Relaxed point defects in CaAs2O6 (P-31m)

Each is one defect in a periodic cell, named by the atoms that it adds and removes. Nearby atoms may have rearranged, and its site needn't be the most stable one. Unless it was free, the lattice is the bulk crystal's, which may come from another functional.

One O vacancy (As16Ca8O47, charge +2), loosely relaxed in r2SCAN:
71
Lattice="-4.8408 -8.3845 0 -9.6816 0 0 0 0 -10.1929" pbc="T T T"
O -5.731 -6.851 -8.664
O -13.009 -5.908 -8.733
O -8.132 -5.775 -8.702
O -10.249 -4.167 -8.691
O -5.405 -4.216 -8.69
O -3.29 -2.608 -8.702
O -8.168 -2.476 -8.731
O -0.887 -1.531 -8.663
O -3.021 0 -8.665
O -10.607 -6.757 -8.64
O -5.767 -1.629 -8.639
As -4.861 -5.623 -7.658
As -9.586 -5.534 -7.668
As -9.702 -2.761 -7.658
As -4.743 -2.85 -7.667
As -7.25 -7.002 -7.641
As -2.408 -1.381 -7.641
As -12.027 -6.753 -7.52
As -7.186 -1.633 -7.516
O -6.767 -0.001 -6.904
O -4.15 -4.252 -6.675
O -8.992 -4.133 -6.676
O -6.675 -8.384 -6.598
O -13.571 -6.815 -6.612
O -8.757 -6.771 -6.622
O -6.33 -5.78 -6.619
O -11.171 -2.602 -6.619
O -8.729 -1.571 -6.61
O -3.915 -1.613 -6.621
O -11.106 -5.678 -6.528
O -6.262 -2.708 -6.527
Ca -4.81 0 -5.053
Ca -7.28 -4.262 -5.014
Ca -2.438 -4.122 -5.014
Ca -0.037 0 -5.038
O -12.707 -8.383 -3.587
O -10.613 -6.815 -3.573
O -5.783 -6.79 -3.586
O -8.209 -5.79 -3.579
O -3.35 -5.772 -3.58
O -10.289 -4.197 -3.578
O -5.449 -4.185 -3.578
O -8.191 -2.611 -3.579
O -3.368 -2.594 -3.579
O -5.772 -1.567 -3.573
O -0.942 -1.593 -3.586
O -3.027 0.001 -3.59
As -7.288 -6.983 -2.555
As -4.858 -5.585 -2.552
As -9.698 -2.798 -2.551
As -2.447 -1.4 -2.555
As -12.123 -6.989 -2.549
As -9.708 -5.594 -2.542
As -4.867 -2.789 -2.542
As -7.282 -1.393 -2.548
O -11.548 -8.383 -1.492
O -6.711 -8.384 -1.524
O -8.787 -6.802 -1.514
O -3.953 -6.805 -1.522
O -11.21 -5.78 -1.516
O -6.365 -5.785 -1.517
O -9.111 -4.194 -1.514
O -4.271 -4.19 -1.514
O -6.369 -2.602 -1.515
O -1.523 -2.597 -1.516
O -8.793 -1.577 -1.522
O -3.946 -1.582 -1.515
Ca -4.962 -8.382 -0.122
Ca -12.098 -4.191 -0.067
Ca -7.255 -4.191 -0.066
Ca -4.817 0 -0.038

One As vacancy (As15Ca8O48, charge -5), loosely relaxed in r2SCAN:
71
Lattice="-4.8408 -8.3845 0 -9.6816 0 0 0 0 -10.1929" pbc="T T T"
Ca -9.678 -8.384 -10.05
Ca -4.835 -8.254 -10.032
Ca -7.149 -4.256 -10.034
Ca -2.536 -4.259 -10.031
O -5.916 -6.865 -8.861
O -12.881 -5.886 -8.856
O -5.398 -4.018 -8.87
O -10.543 -6.841 -8.661
O -8.19 -5.735 -8.662
O -10.28 -4.187 -8.68
O -8.174 -2.613 -8.68
O -3.288 -2.61 -8.663
O -10.587 -1.575 -8.676
O -5.742 -1.518 -8.661
O -7.877 -0.033 -8.657
O -3.075 -0.023 -8.66
As -12.259 -6.888 -7.641
As -7.094 -6.899 -7.645
As -9.677 -5.646 -7.646
As -4.843 -2.983 -7.65
As -9.68 -2.794 -7.645
As -7.209 -1.366 -7.643
As -2.472 -1.368 -7.643
O -8.811 -6.842 -6.632
O -11.158 -5.731 -6.625
O -9.07 -4.187 -6.615
O -11.189 -2.623 -6.613
O -6.395 -2.614 -6.63
O -8.776 -1.574 -6.611
O -3.937 -1.521 -6.627
O -6.605 -0.021 -6.627
O -1.801 -0.042 -6.623
O -13.43 -6.849 -6.416
O -6.476 -5.899 -6.425
O -4.287 -4.021 -6.432
Ca -4.842 -8.244 -5.259
Ca -7.137 -4.259 -5.259
Ca -2.543 -4.265 -5.261
Ca -9.676 -8.382 -5.241
O -10.584 -6.814 -3.574
O -5.743 -6.813 -3.56
O -13.005 -5.762 -3.56
O -8.167 -5.764 -3.572
O -10.295 -4.192 -3.577
O -5.443 -4.192 -3.564
O -8.163 -2.628 -3.575
O -3.325 -2.616 -3.573
O -10.581 -1.563 -3.576
O -5.747 -1.569 -3.578
O -7.864 0 -3.571
O -3.023 0.001 -3.575
As -9.681 -2.795 -2.551
As -4.838 -2.788 -2.55
As -7.267 -1.403 -2.55
As -12.095 -6.989 -2.547
As -7.261 -6.987 -2.547
As -9.68 -5.578 -2.55
As -4.837 -5.588 -2.546
As -2.408 -1.401 -2.549
O -13.612 -6.813 -1.531
O -8.773 -6.81 -1.522
O -11.189 -5.764 -1.525
O -6.352 -5.759 -1.533
O -9.066 -4.19 -1.523
O -4.23 -4.189 -1.535
O -11.196 -2.627 -1.523
O -6.351 -2.618 -1.526
O -8.777 -1.565 -1.525
O -3.93 -1.567 -1.525
O -6.653 -0.002 -1.521
O -1.813 0.001 -1.525

One As vacancy (As15Ca8O48, charge -4, atomic moments summing to 0.9 μB), loosely relaxed in r2SCAN:
71
Lattice="-4.8408 -8.3845 0 -9.6816 0 0 0 0 -10.1929" pbc="T T T"
Ca -4.834 -8.272 -10.06
Ca -7.164 -4.251 -10.061
Ca -2.52 -4.244 -10.06
Ca -4.837 0 -10.08
O -5.907 -6.852 -8.842
O -12.898 -5.884 -8.84
O -5.393 -4.027 -8.844
O -10.556 -6.833 -8.666
O -8.189 -5.739 -8.668
O -10.279 -4.188 -8.679
O -8.172 -2.614 -8.677
O -3.292 -2.611 -8.663
O -10.588 -1.575 -8.676
O -5.74 -1.533 -8.659
O -7.874 -0.032 -8.664
O -3.062 -0.016 -8.66
As -12.23 -6.906 -7.648
As -7.123 -6.912 -7.648
As -9.674 -5.634 -7.649
As -4.837 -2.949 -7.64
As -9.681 -2.794 -7.645
As -7.222 -1.371 -7.644
As -2.459 -1.377 -7.642
O -8.799 -6.837 -6.629
O -11.16 -5.738 -6.629
O -9.071 -4.188 -6.617
O -11.189 -2.623 -6.612
O -6.389 -2.607 -6.626
O -8.775 -1.574 -6.613
O -3.936 -1.534 -6.622
O -6.618 -0.01 -6.626
O -1.806 -0.037 -6.625
O -13.44 -6.842 -6.442
O -6.461 -5.895 -6.446
O -4.291 -4.036 -6.444
Ca -9.677 -8.382 -5.209
Ca -4.847 -8.265 -5.231
Ca -2.52 -4.257 -5.232
Ca -7.152 -4.246 -5.232
O -10.586 -6.811 -3.575
O -5.746 -6.811 -3.564
O -13.007 -5.764 -3.565
O -8.167 -5.766 -3.575
O -10.292 -4.191 -3.576
O -5.442 -4.192 -3.566
O -8.163 -2.628 -3.578
O -3.326 -2.616 -3.574
O -10.582 -1.565 -3.576
O -5.749 -1.571 -3.575
O -7.863 0 -3.575
O -3.023 0 -3.576
As -12.097 -6.989 -2.548
As -7.262 -6.987 -2.547
As -9.678 -5.579 -2.55
As -4.838 -5.588 -2.546
As -9.678 -2.793 -2.55
As -4.837 -2.79 -2.549
As -7.271 -1.403 -2.55
As -2.409 -1.4 -2.549
O -6.657 -8.383 -1.522
O -13.612 -6.81 -1.529
O -8.773 -6.811 -1.52
O -11.189 -5.766 -1.524
O -6.352 -5.762 -1.531
O -9.067 -4.19 -1.523
O -4.233 -4.19 -1.53
O -11.195 -2.626 -1.523
O -6.35 -2.616 -1.524
O -8.777 -1.565 -1.521
O -3.93 -1.57 -1.522
O -6.655 -0.002 -1.521

One interstitial O atom (As16Ca8O49, charge -2), loosely relaxed in r2SCAN:
73
Lattice="-4.8408 -8.3845 0 -9.6816 0 0 0 0 -10.1929" pbc="T T T"
Ca -12.049 -4.169 -10.185
Ca -7.236 -4.128 -10.156
Ca -5.025 -0.012 -10.175
Ca -14.275 -8.381 -10.069
O -12.059 -7.843 -9.617
O -7.824 -8.318 -8.707
O -10.319 -6.745 -8.709
O -3.33 -5.658 -8.691
O -3.398 -2.541 -8.734
O -10.623 -1.638 -8.658
O -5.909 -1.627 -8.684
O -5.68 -6.758 -8.637
O -8.05 -5.653 -8.583
O -10.274 -4.196 -8.63
O -5.455 -4.172 -8.636
O -8.236 -2.661 -8.554
As -12.07 -7.102 -7.99
O -8.584 -0.15 -7.917
As -4.894 -2.731 -7.662
As -2.45 -1.359 -7.689
As -7.189 -6.945 -7.644
As -9.64 -5.615 -7.595
As -4.768 -5.53 -7.573
As -9.753 -2.847 -7.547
As -7.396 -1.433 -7.489
O -6.562 -0.002 -6.753
O -11.161 -5.869 -6.697
O -3.971 -1.473 -6.685
O -8.664 -6.8 -6.568
O -6.292 -5.76 -6.556
O -4.233 -4.056 -6.609
O -1.618 -2.629 -6.609
O -1.786 -0.007 -6.641
O -3.821 -6.559 -6.509
O -9.169 -4.256 -6.513
O -6.343 -2.599 -6.547
O -8.77 -1.886 -6.306
Ca -14.43 -8.295 -5.278
Ca -9.696 -8.336 -5.157
Ca -12.077 -4.361 -5.204
Ca -7.278 -4.197 -5.127
O -10.582 -6.752 -3.653
O -5.715 -1.635 -3.68
O -7.829 -0.015 -3.695
O -7.862 -8.381 -3.597
O -5.753 -6.813 -3.602
O -13.009 -5.785 -3.619
O -8.152 -5.761 -3.577
O -10.259 -4.175 -3.591
O -5.411 -4.215 -3.61
O -8.141 -2.653 -3.598
O -3.272 -2.64 -3.616
O -10.548 -1.546 -3.602
As -12.084 -7.001 -2.622
As -9.667 -5.578 -2.563
As -4.829 -5.613 -2.575
As -9.658 -2.773 -2.575
As -4.789 -2.812 -2.604
As -7.217 -1.413 -2.649
As -2.388 -1.387 -2.583
As -7.249 -6.996 -2.547
O -6.547 -0.025 -1.729
O -13.596 -6.851 -1.592
O -11.188 -5.775 -1.57
O -4.207 -4.213 -1.552
O -6.306 -2.613 -1.583
O -8.707 -1.565 -1.566
O -3.907 -1.588 -1.568
O -8.773 -6.809 -1.535
O -6.335 -5.762 -1.531
O -9.075 -4.179 -1.523
O -11.158 -2.6 -1.541
O -1.791 0 -1.539

One interstitial O atom (As16Ca8O49, charge -1, atomic moments summing to 0.9 μB), loosely relaxed in r2SCAN:
73
Lattice="-4.8408 -8.3845 0 -9.6816 0 0 0 0 -10.1929" pbc="T T T"
Ca -14.444 -8.367 -10.183
Ca -7.232 -4.154 -10.175
Ca -4.959 -0.031 -10.17
O -12.124 -7.823 -9.545
O -7.828 -8.339 -8.698
O -5.692 -6.768 -8.668
O -10.362 -6.741 -8.688
O -3.303 -5.631 -8.686
O -3.388 -2.562 -8.713
O -10.623 -1.65 -8.676
O -5.873 -1.634 -8.678
O -8.059 -5.677 -8.585
O -10.277 -4.205 -8.619
O -5.453 -4.179 -8.634
O -8.195 -2.751 -8.542
O -8.483 -0.275 -8.227
As -12.051 -7.011 -7.878
As -2.437 -1.377 -7.678
As -7.19 -6.964 -7.643
As -9.622 -5.595 -7.59
As -4.774 -5.554 -7.617
As -9.735 -2.839 -7.567
As -4.866 -2.765 -7.641
As -7.35 -1.478 -7.545
O -6.619 -0.005 -6.771
O -11.157 -5.853 -6.662
O -3.957 -1.508 -6.662
O -8.671 -6.8 -6.571
O -13.506 -6.719 -6.638
O -6.263 -5.794 -6.563
O -4.22 -4.123 -6.6
O -1.59 -2.623 -6.607
O -1.776 -0.015 -6.647
O -9.156 -4.231 -6.501
O -6.328 -2.606 -6.541
O -8.785 -1.769 -6.4
Ca -4.81 -8.314 -5.168
Ca -12.048 -4.285 -5.152
Ca -9.711 -8.342 -5.149
Ca -7.255 -4.216 -5.108
O -5.715 -1.612 -3.656
O -7.824 -0.004 -3.677
O -7.862 -8.372 -3.597
O -5.763 -6.796 -3.598
O -10.583 -6.74 -3.644
O -8.161 -5.751 -3.57
O -3.337 -5.777 -3.631
O -10.259 -4.162 -3.579
O -5.42 -4.199 -3.598
O -8.142 -2.631 -3.597
O -3.282 -2.628 -3.605
O -10.556 -1.542 -3.597
As -12.086 -6.983 -2.62
As -9.672 -5.567 -2.552
As -4.832 -5.596 -2.572
As -9.652 -2.765 -2.566
As -4.799 -2.8 -2.588
As -7.217 -1.398 -2.628
As -2.396 -1.382 -2.58
As -7.262 -6.981 -2.547
O -11.402 -8.382 -1.688
O -13.598 -6.833 -1.59
O -11.196 -5.763 -1.559
O -6.31 -2.596 -1.563
O -8.712 -1.551 -1.557
O -3.906 -1.579 -1.554
O -6.649 -8.373 -1.538
O -8.778 -6.801 -1.525
O -6.334 -5.764 -1.524
O -9.077 -4.169 -1.513
O -4.212 -4.201 -1.545
O -11.154 -2.578 -1.535
Ca -12.044 -4.139 -0.004

One interstitial As atom (As17Ca8O48, charge +5), loosely relaxed in r2SCAN:
73
Lattice="-4.8408 -8.3845 0 -9.6816 0 0 0 0 -10.1929" pbc="T T T"
As -12.114 -7.018 -10.188
Ca -7.256 -4.207 -10.19
Ca -2.388 -3.847 -10.185
Ca -0.317 -0.208 -10.19
O -12.797 -8.226 -8.951
O -10.726 -6.998 -8.969
O -12.818 -5.803 -8.941
O -5.722 -6.794 -8.672
O -8.153 -5.815 -8.684
O -10.238 -4.238 -8.652
O -5.412 -4.182 -8.698
O -8.187 -2.628 -8.69
O -5.771 -1.59 -8.681
O -3.356 -2.535 -8.649
O -10.644 -1.685 -8.645
O -2.898 -0.026 -8.642
As -12.085 -6.996 -7.62
As -7.228 -7.029 -7.621
As -9.54 -5.515 -7.604
As -4.938 -5.547 -7.647
As -9.693 -2.799 -7.619
As -4.811 -2.786 -7.636
As -7.236 -1.536 -7.646
As -2.408 -1.415 -7.537
O -8.785 -6.845 -6.653
O -3.893 -6.736 -6.717
O -11.107 -5.838 -6.722
O -4.188 -4.224 -6.675
O -8.758 -1.534 -6.673
O -6.719 -0.038 -6.732
O -6.357 -5.783 -6.594
O -9.043 -4.168 -6.569
O -11.167 -2.64 -6.554
O -6.321 -2.644 -6.598
O -3.932 -1.592 -6.564
O -1.796 -0.005 -6.559
Ca -12.102 -4.217 -5.094
Ca -7.221 -4.192 -5.097
Ca -9.65 -0.001 -5.094
Ca -4.843 -0.013 -5.094
O -7.851 -8.379 -3.633
O -8.119 -5.776 -3.618
O -5.43 -4.176 -3.597
O -8.173 -2.648 -3.6
O -3.325 -2.636 -3.624
O -10.565 -1.582 -3.627
O -5.693 -6.841 -3.519
O -10.595 -6.733 -3.459
O -3.376 -5.834 -3.451
O -10.311 -4.217 -3.53
O -5.736 -1.546 -3.517
O -7.766 -0.033 -3.463
As -12.086 -6.999 -2.557
As -7.254 -7.02 -2.57
As -9.534 -5.536 -2.579
As -9.687 -2.778 -2.566
As -4.798 -2.8 -2.554
As -2.41 -1.405 -2.649
As -4.934 -5.521 -2.549
As -7.259 -1.539 -2.549
O -8.77 -6.776 -1.533
O -6.35 -5.801 -1.502
O -9.096 -4.183 -1.503
O -4.245 -4.23 -1.511
O -6.311 -2.626 -1.496
O -11.137 -2.524 -1.543
O -3.857 -1.664 -1.541
O -8.725 -1.593 -1.518
O -1.919 -0.017 -1.544
O -11.412 -8.227 -1.235
O -13.5 -7.002 -1.225
O -11.402 -5.817 -1.213
Ca -4.506 -0.172 -0.001

One interstitial As atom (As17Ca8O48, charge +4, atomic moments summing to 0.9 μB), loosely relaxed in r2SCAN:
73
Lattice="-4.8408 -8.3845 0 -9.6816 0 0 0 0 -10.1929" pbc="T T T"
As -12.089 -7.002 -10.191
Ca -7.249 -4.204 -10.19
Ca -2.4 -3.84 -10.188
Ca -4.508 -0.188 -10.19
Ca -0.305 -0.197 -10.19
O -12.76 -8.299 -8.768
O -10.646 -6.929 -8.785
O -12.881 -5.773 -8.768
O -5.694 -6.802 -8.675
O -8.145 -5.815 -8.707
O -10.267 -4.25 -8.673
O -5.413 -4.176 -8.704
O -8.189 -2.625 -8.704
O -3.371 -2.531 -8.665
O -10.64 -1.693 -8.667
O -5.773 -1.56 -8.677
O -2.886 -0.02 -8.668
As -9.584 -5.569 -7.653
As -4.893 -5.547 -7.657
As -7.261 -1.488 -7.659
As -7.219 -7.01 -7.64
As -9.684 -2.825 -7.636
As -4.835 -2.78 -7.639
As -2.406 -1.414 -7.566
As -12.09 -6.997 -7.502
O -8.776 -6.856 -6.671
O -4.198 -4.203 -6.664
O -8.774 -1.556 -6.668
O -3.918 -6.745 -6.632
O -11.111 -5.815 -6.639
O -6.35 -5.772 -6.618
O -9.047 -4.2 -6.614
O -11.172 -2.642 -6.579
O -6.342 -2.637 -6.617
O -3.928 -1.587 -6.581
O -6.707 -0.047 -6.637
O -1.798 -0.005 -6.582
Ca -12.094 -4.19 -5.094
Ca -7.238 -4.2 -5.094
Ca -9.68 -0.017 -5.094
Ca -4.817 -0.022 -5.094
O -8.146 -5.765 -3.573
O -3.379 -5.814 -3.552
O -5.437 -4.201 -3.57
O -8.156 -2.644 -3.571
O -3.319 -2.637 -3.605
O -10.566 -1.583 -3.606
O -7.783 -0.05 -3.553
O -3.015 0.001 -3.608
O -5.72 -6.848 -3.52
O -10.576 -6.746 -3.548
O -10.31 -4.202 -3.515
O -5.721 -1.562 -3.522
As -12.09 -6.999 -2.686
As -7.273 -7.003 -2.55
As -2.407 -1.406 -2.621
As -4.903 -5.573 -2.528
As -9.6 -5.546 -2.534
As -9.663 -2.777 -2.548
As -4.806 -2.826 -2.548
As -7.234 -1.495 -2.533
O -8.798 -6.796 -1.513
O -6.353 -5.807 -1.484
O -9.092 -4.175 -1.481
O -4.219 -4.248 -1.511
O -6.305 -2.627 -1.484
O -11.123 -2.518 -1.517
O -3.858 -1.683 -1.522
O -8.719 -1.561 -1.512
O -1.926 -0.012 -1.52
O -11.424 -8.293 -1.412
O -13.551 -6.93 -1.421
O -11.307 -5.782 -1.404

One interstitial As atom (As17Ca8O48, charge +2, atomic moments summing to 0.7 μB), loosely relaxed in r2SCAN:
73
Lattice="-4.8408 -8.3845 0 -9.6816 0 0 0 0 -10.1929" pbc="T T T"
Ca -2.491 -3.874 -10.158
Ca -0.147 -0.097 -10.191
O -7.823 -8.346 -8.681
O -8.175 -5.742 -8.673
O -10.317 -4.202 -8.66
O -8.235 -2.54 -8.711
O -3.44 -2.509 -8.661
O -1.002 -1.618 -8.698
O -5.827 -1.507 -8.657
O -12.809 -8.242 -8.575
O -10.616 -6.815 -8.625
O -5.715 -6.765 -8.617
O -5.468 -4.146 -8.63
O -3.302 -5.633 -8.438
As -9.726 -2.774 -7.654
As -7.261 -6.96 -7.642
As -9.648 -5.542 -7.613
As -4.916 -2.734 -7.601
As -7.33 -1.36 -7.639
As -2.464 -1.365 -7.609
As -4.896 -5.512 -7.548
As -12.175 -6.933 -7.379
O -6.695 -8.364 -6.603
O -8.783 -6.795 -6.63
O -6.4 -5.75 -6.577
O -9.083 -4.143 -6.615
O -6.428 -2.558 -6.61
O -1.552 -2.596 -6.615
O -8.842 -1.535 -6.644
O -3.972 -1.529 -6.596
O -11.556 -8.376 -6.545
O -11.135 -5.767 -6.521
O -4.337 -4.103 -6.527
O -3.984 -6.718 -6.435
Ca -7.233 -4.178 -5.099
Ca -2.417 -4.163 -5.102
Ca -4.806 -0.016 -5.096
Ca -0.082 -0.049 -5.099
O -7.802 -0.092 -3.756
O -10.548 -6.76 -3.687
O -5.708 -1.702 -3.664
O -13.021 -5.824 -3.646
O -8.113 -5.798 -3.587
O -5.418 -4.285 -3.582
O -10.26 -4.207 -3.577
O -8.163 -2.666 -3.618
O -3.297 -2.675 -3.596
O -10.579 -1.615 -3.595
O -3.01 -0.044 -3.582
O -5.733 -6.89 -3.546
As -12.073 -7.08 -2.819
As -4.832 -5.664 -2.553
As -9.608 -5.585 -2.596
As -4.812 -2.886 -2.59
As -9.644 -2.807 -2.56
As -7.207 -1.482 -2.643
As -2.402 -1.448 -2.586
As -7.25 -7.036 -2.54
O -6.515 -0.039 -1.754
O -13.525 -6.964 -1.607
O -11.197 -5.782 -1.592
O -6.31 -2.659 -1.559
O -8.703 -1.568 -1.579
O -8.788 -6.833 -1.543
O -6.308 -5.857 -1.484
O -4.205 -4.29 -1.536
O -9.05 -4.21 -1.531
O -11.123 -2.597 -1.519
O -3.88 -1.718 -1.529
O -1.885 -0.056 -1.498
As -11.852 -6.776 -0.007
Ca -7.241 -4.181 -0.001
Ca -4.638 -0.208 -0.036

O in place of one Ca atom (As16Ca7O49, charge +2), loosely relaxed in r2SCAN:
72
Lattice="-4.8408 -8.3845 0 -9.6816 0 0 0 0 -10.1929" pbc="T T T"
Ca -12.132 -4.251 -10.177
O -0.281 -0.289 -9.645
O -10.603 -6.827 -8.66
O -5.441 -4.217 -8.661
O -8.236 -2.573 -8.675
O -2.958 -0.035 -8.678
O -5.76 -6.783 -8.647
O -12.997 -5.755 -8.608
O -8.171 -5.784 -8.635
O -10.222 -4.194 -8.62
O -3.355 -2.566 -8.622
O -5.759 -1.588 -8.641
O -7.842 0.001 -8.629
As -12.117 -6.997 -7.612
As -7.234 -6.966 -7.612
As -9.688 -5.682 -7.625
As -4.822 -5.608 -7.609
As -4.916 -2.843 -7.627
As -7.251 -1.358 -7.613
As -9.504 -2.959 -7.508
As -2.646 -1.328 -7.513
O -11.117 -2.492 -6.904
O -8.765 -6.883 -6.615
O -13.608 -6.806 -6.563
O -11.173 -5.794 -6.585
O -6.342 -5.784 -6.57
O -4.266 -4.187 -6.586
O -6.414 -2.654 -6.619
O -8.776 -1.605 -6.584
O -6.667 -0.005 -6.557
O -1.825 -0.021 -6.595
O -9.072 -4.29 -6.486
O -4.012 -1.615 -6.49
Ca -14.511 -8.378 -5.032
Ca -9.732 -8.36 -4.998
Ca -12.152 -4.298 -5.026
Ca -7.209 -4.214 -5.003
O -8.204 -5.809 -3.579
O -10.309 -4.225 -3.56
O -3.349 -2.662 -3.575
O -5.776 -1.634 -3.574
O -5.758 -6.855 -3.511
O -10.633 -6.818 -3.546
O -13.04 -5.821 -3.512
O -5.433 -4.24 -3.543
O -8.202 -2.633 -3.546
O -0.925 -1.599 -3.545
O -7.892 -0.028 -3.521
O -3.018 -0.034 -3.53
As -12.112 -7.029 -2.484
As -7.288 -6.981 -2.536
As -9.706 -5.623 -2.525
As -4.86 -5.619 -2.48
As -9.713 -2.843 -2.533
As -4.861 -2.836 -2.528
As -2.448 -1.475 -2.546
As -7.262 -1.42 -2.529
O -8.783 -6.832 -1.498
O -11.19 -5.81 -1.47
O -6.385 -5.79 -1.494
O -9.108 -4.229 -1.505
O -4.268 -4.21 -1.473
O -1.532 -2.655 -1.493
O -6.364 -2.638 -1.499
O -8.76 -1.679 -1.461
O -3.946 -1.621 -1.51
O -6.655 -0.043 -1.498
O -13.59 -6.775 -1.419
O -1.931 -0.047 -1.447
O -0.179 -0.129 -0.612
Ca -7.279 -4.218 -0.013
Ca -4.861 -0.032 -0.018

O in place of one Ca atom (As16Ca7O49, charge +4, atomic moments summing to 1.7 μB), loosely relaxed in r2SCAN:
72
Lattice="-4.8408 -8.3845 0 -9.6816 0 0 0 0 -10.1929" pbc="T T T"
Ca -7.227 -4.213 -10.161
O -4.836 -7.625 -10.146
O -5.546 -6.939 -9.31
O -12.637 -8.379 -8.706
O -10.559 -6.806 -8.653
O -12.957 -5.775 -8.662
O -8.178 -5.839 -8.671
O -10.281 -4.17 -8.703
O -5.333 -4.218 -8.683
O -8.15 -2.65 -8.686
O -3.284 -2.635 -8.661
O -5.728 -1.601 -8.717
O -10.527 -1.495 -8.655
O -3.034 -0.029 -8.651
As -9.633 -2.838 -7.651
As -4.85 -2.762 -7.656
As -7.251 -1.395 -7.711
As -12.053 -7.051 -7.638
As -7.445 -7.074 -7.577
As -9.72 -5.565 -7.65
As -4.657 -5.486 -7.585
As -2.44 -1.447 -7.606
O -6.263 -5.911 -6.915
O -6.366 -2.626 -6.657
O -8.807 -1.548 -6.692
O -13.596 -6.815 -6.632
O -11.204 -5.771 -6.623
O -9.07 -4.207 -6.621
O -11.162 -2.63 -6.63
O -3.934 -1.585 -6.608
O -6.655 -0.037 -6.602
O -1.808 -0.023 -6.642
O -8.795 -6.767 -6.521
O -4.254 -4.151 -6.532
Ca -12.075 -4.199 -5.065
Ca -7.281 -4.198 -5.141
Ca -4.846 -0.063 -5.1
Ca -9.667 -0.011 -5.11
O -10.562 -6.763 -3.676
O -5.416 -4.133 -3.694
O -5.781 -6.794 -3.608
O -8.158 -5.758 -3.575
O -10.298 -4.198 -3.555
O -8.198 -2.646 -3.573
O -5.752 -1.577 -3.583
O -7.857 -0.022 -3.575
O -3.027 -0.038 -3.602
O -3.304 -2.616 -3.548
O -10.541 -1.529 -3.498
O -3.422 -5.925 -3.28
As -5.028 -5.472 -2.652
As -11.914 -7.085 -2.627
As -7.306 -7.044 -2.578
As -7.262 -1.453 -2.587
As -9.641 -5.569 -2.541
As -9.709 -2.836 -2.52
As -4.829 -2.75 -2.547
As -2.433 -1.394 -2.487
O -8.832 -1.509 -1.562
O -6.698 -8.374 -1.523
O -8.789 -6.814 -1.543
O -11.183 -5.854 -1.525
O -6.372 -5.786 -1.545
O -9.087 -4.187 -1.482
O -4.337 -4.216 -1.544
O -6.384 -2.638 -1.545
O -1.528 -2.642 -1.51
O -3.947 -1.592 -1.481
O -6.667 -0.031 -1.541
O -4.135 -6.908 -0.739
Ca -2.453 -4.215 -0.05
Ca -9.691 -8.363 -0.004

O in place of one Ca atom (As16Ca7O49, charge -2), loosely relaxed in r2SCAN:
72
Lattice="-4.8408 -8.3845 0 -9.6816 0 0 0 0 -10.1929" pbc="T T T"
Ca -12.071 -4.141 -10.176
O -0.459 -0.776 -9.577
O -1.042 -1.804 -8.854
O -12.638 -8.349 -8.666
O -5.753 -6.731 -8.668
O -7.912 -8.368 -8.634
O -10.564 -6.827 -8.641
O -8.162 -5.765 -8.649
O -3.297 -5.705 -8.619
O -10.255 -4.26 -8.645
O -5.477 -4.174 -8.639
O -8.127 -2.649 -8.632
O -3.402 -2.632 -8.643
O -5.748 -1.559 -8.645
As -7.211 -6.988 -7.659
As -7.284 -1.351 -7.657
As -12.105 -6.988 -7.638
As -9.659 -5.633 -7.615
As -4.845 -5.59 -7.638
As -9.643 -2.847 -7.617
As -4.889 -2.795 -7.613
As -2.483 -1.394 -7.618
O -11.518 -8.378 -6.561
O -8.731 -6.821 -6.589
O -3.92 -6.785 -6.591
O -11.164 -5.792 -6.58
O -6.343 -5.779 -6.562
O -9.067 -4.212 -6.573
O -4.279 -4.18 -6.577
O -11.205 -2.644 -6.624
O -6.38 -2.582 -6.586
O -3.951 -1.576 -6.571
O -8.804 -1.544 -6.63
O -1.773 -0.013 -6.633
Ca -9.716 -8.359 -5.073
Ca -4.824 -8.356 -5.085
Ca -7.221 -4.206 -5.072
Ca -2.425 -4.199 -5.083
O -12.681 -8.373 -3.597
O -7.87 -8.375 -3.635
O -10.606 -6.781 -3.575
O -5.752 -6.783 -3.599
O -8.182 -5.771 -3.588
O -3.326 -5.76 -3.595
O -10.269 -4.179 -3.589
O -5.411 -4.19 -3.574
O -8.16 -2.619 -3.632
O -3.328 -2.597 -3.589
O -5.749 -1.586 -3.586
O -0.906 -1.568 -3.616
As -7.256 -6.993 -2.555
As -9.687 -5.574 -2.551
As -9.665 -2.761 -2.556
As -7.27 -1.396 -2.553
As -2.402 -1.365 -2.557
As -12.121 -6.982 -2.524
As -4.828 -5.603 -2.524
As -4.826 -2.79 -2.549
O -11.465 -8.382 -1.551
O -6.692 -8.365 -1.559
O -6.369 -5.735 -1.552
O -1.52 -2.629 -1.573
O -8.741 -1.592 -1.557
O -8.783 -6.793 -1.528
O -3.92 -6.788 -1.522
O -11.187 -5.75 -1.511
O -9.079 -4.185 -1.529
O -4.228 -4.178 -1.51
O -6.333 -2.617 -1.525
O -3.927 -1.569 -1.529
Ca -9.684 -8.383 -0.006
Ca -7.261 -4.196 -0.006
